Relaxed surfaces of KBiS2 (R-3m)

Miller indices refer to the conventional cell with roughly a = 4.1 Å, c = 21.9 Å. A slab's termination, or an adsorbate's site, needn't be the most stable one. Unless it was free, the lattice is the bulk crystal's, which may come from another functional.

A (10-14) slab (3 Bi, 3 K and 6 S atoms), relaxed in r2SCAN:
12
Lattice="4.1277 0 0 0 8.7984 0 0 0 21.8704" pbc="T T F"
K 2.064 3.004 7.776
S 0 5.494 7.889
Bi 2.064 7.331 8.088
S 0 0.615 8.157
S 2.064 7.345 10.726
Bi 0 0.526 10.935
K 0 4.925 10.935
S 2.064 2.506 11.145
S 0 0.438 13.713
Bi 2.064 2.52 13.783
S 0 4.357 13.982
K 2.064 6.847 14.095

A (10-14) slab with H added as an adsorbate (6 Bi, 1 H, 6 K and 12 S atoms), relaxed in r2SCAN with the first 14 atoms held:
25
Lattice="8.2554 0 0 0 8.7984 0 0 0 21.8704" pbc="T T F"
K 2.064 3.004 6.526
K 6.192 3.004 6.526
S 0 5.494 6.639
S 4.128 5.494 6.639
Bi 2.064 7.331 6.838
Bi 6.192 7.331 6.838
S 0 0.615 6.907
S 4.128 0.615 6.907
S 2.064 7.345 9.476
S 6.192 7.345 9.476
Bi 0 0.526 9.685
Bi 4.128 0.526 9.685
K 0 4.925 9.685
K 4.128 4.925 9.685
S 2.069 2.504 10.037
S 6.19 2.482 10.017
S 8.106 0.529 12.616
S 4.14 0.691 12.702
Bi 6.228 2.395 12.661
Bi 2.285 2.685 12.663
S 4.047 4.553 12.807
K 6.033 7.014 12.834
K 2.081 7.118 12.828
S 8.242 4.737 12.879
H 0.02 4.613 14.215

A (10-14) slab with H added as an adsorbate (6 Bi, 1 H, 6 K and 12 S atoms), relaxed in r2SCAN with the first 14 atoms held:
25
Lattice="8.2554 0 0 0 8.7984 0 0 0 21.8704" pbc="T T F"
K 2.064 3.004 6.526
K 6.192 3.004 6.526
S 0 5.494 6.639
S 4.128 5.494 6.639
Bi 2.064 7.331 6.838
Bi 6.192 7.331 6.838
S 0 0.615 6.907
S 4.128 0.615 6.907
S 2.064 7.345 9.476
S 6.192 7.345 9.476
Bi 0 0.526 9.685
Bi 4.128 0.526 9.685
K 0 4.925 9.685
K 4.128 4.925 9.685
S 2.098 2.496 10.022
S 6.16 2.477 10.05
S 8.16 0.571 12.576
Bi 2.133 2.849 12.65
Bi 6.436 2.57 12.675
S 0.035 4.534 12.778
S 4.032 4.593 12.788
K 6.175 6.91 12.855
K 2.001 7.017 12.875
S 4.159 0.536 13.051
H 4.171 0.964 14.334

A (10-14) slab with H added as an adsorbate (6 Bi, 1 H, 6 K and 12 S atoms, net moment 1 μB), relaxed in r2SCAN with the first 14 atoms held:
25
Lattice="8.2554 0 0 0 8.7984 0 0 0 21.8704" pbc="T T F"
K 2.064 3.004 6.526
K 6.192 3.004 6.526
S 0 5.494 6.639
S 4.128 5.494 6.639
Bi 2.064 7.331 6.838
Bi 6.192 7.331 6.838
S 0 0.615 6.907
S 4.128 0.615 6.907
S 2.064 7.345 9.476
S 6.192 7.345 9.476
Bi 0 0.526 9.685
Bi 4.128 0.526 9.685
K 0 4.925 9.685
K 4.128 4.925 9.685
S 2.092 2.507 10.035
S 6.174 2.494 10.044
S 8.15 0.555 12.559
Bi 6.418 2.568 12.656
Bi 2.119 2.832 12.654
S 0.027 4.52 12.786
S 4.023 4.57 12.772
K 6.145 6.92 12.842
K 2.016 7.022 12.862
S 4.152 0.562 13.204
H 4.164 0.967 14.498

A (10-14) slab with H added as an adsorbate (6 Bi, 1 H, 6 K and 12 S atoms, net moment 1 μB), relaxed in r2SCAN with the first 14 atoms held:
25
Lattice="8.2554 0 0 0 8.7984 0 0 0 21.8704" pbc="T T F"
K 2.064 3.004 6.526
K 6.192 3.004 6.526
S 0 5.494 6.639
S 4.128 5.494 6.639
Bi 2.064 7.331 6.838
Bi 6.192 7.331 6.838
S 0 0.615 6.907
S 4.128 0.615 6.907
S 2.064 7.345 9.476
S 6.192 7.345 9.476
Bi 0 0.526 9.685
Bi 4.128 0.526 9.685
K 0 4.925 9.685
K 4.128 4.925 9.685
S 2.064 2.429 9.694
S 6.192 2.509 9.932
S 0.103 0.452 12.516
S 4.029 0.457 12.524
Bi 6.19 2.611 12.578
Bi 2.071 2.379 12.695
S 4.151 4.346 12.776
S 8.22 4.346 12.778
K 2.06 6.782 12.903
K 6.187 6.883 12.883
H 2.071 2.235 14.535

A (10-14) slab (6 Bi, 6 K and 12 S atoms), relaxed in r2SCAN with the first 14 atoms held:
24
Lattice="8.2554 0 0 0 8.7984 0 0 0 21.8704" pbc="T T F"
K 2.064 3.004 6.526
K 6.192 3.004 6.526
S 0 5.494 6.639
S 4.128 5.494 6.639
Bi 2.064 7.331 6.838
Bi 6.192 7.331 6.838
S 0 0.615 6.907
S 4.128 0.615 6.907
S 2.064 7.345 9.476
S 6.192 7.345 9.476
Bi 0 0.526 9.685
Bi 4.128 0.526 9.685
K 0 4.925 9.685
K 4.128 4.925 9.685
S 2.067 2.505 9.897
S 6.198 2.5 9.898
S 4.15 0.429 12.465
S 8.162 0.419 12.473
Bi 6.261 2.422 12.535
Bi 2.128 2.604 12.548
S 0.014 4.342 12.73
S 4.061 4.384 12.734
K 6.16 6.802 12.842
K 2.032 6.875 12.85

A (10-14) slab (6 Bi, 6 K and 12 S atoms), relaxed in HSE06+D4 with the first 14 atoms held:
24
Lattice="8.2554 0 0 0 8.7984 0 0 0 21.8704" pbc="T T F"
K 2.064 3.004 6.526
K 6.192 3.004 6.526
S 0 5.494 6.639
S 4.128 5.494 6.639
Bi 2.064 7.331 6.838
Bi 6.192 7.331 6.838
S 0 0.615 6.907
S 4.128 0.615 6.907
S 2.064 7.345 9.476
S 6.192 7.345 9.476
Bi 0 0.526 9.685
Bi 4.128 0.526 9.685
K 0 4.925 9.685
K 4.128 4.925 9.685
S 2.064 2.482 9.887
S 6.192 2.482 9.887
S 0 0.424 12.425
S 4.128 0.424 12.425
Bi 2.064 2.492 12.495
Bi 6.192 2.492 12.495
S 0 4.31 12.684
S 4.128 4.31 12.684
K 2.064 6.831 12.795
K 6.192 6.831 12.795

A (10-14) slab with H added as an adsorbate (6 Bi, 1 H, 6 K and 12 S atoms), relaxed in HSE06+D4 with the first 14 atoms held:
25
Lattice="8.2554 0 0 0 8.7984 0 0 0 21.8704" pbc="T T F"
K 2.064 3.004 6.526
K 6.192 3.004 6.526
S 0 5.494 6.639
S 4.128 5.494 6.639
Bi 2.064 7.331 6.838
Bi 6.192 7.331 6.838
S 0 0.615 6.907
S 4.128 0.615 6.907
S 2.064 7.345 9.476
S 6.192 7.345 9.476
Bi 0 0.526 9.685
Bi 4.128 0.526 9.685
K 0 4.925 9.685
K 4.128 4.925 9.685
S 2.066 2.488 10.014
S 6.187 2.464 10
S 8.101 0.516 12.555
S 4.141 0.674 12.635
Bi 6.215 2.367 12.598
Bi 2.273 2.656 12.602
S 4.037 4.505 12.749
S 8.249 4.704 12.841
K 6.049 6.985 12.757
K 2.075 7.089 12.767
H 0.011 4.588 14.178
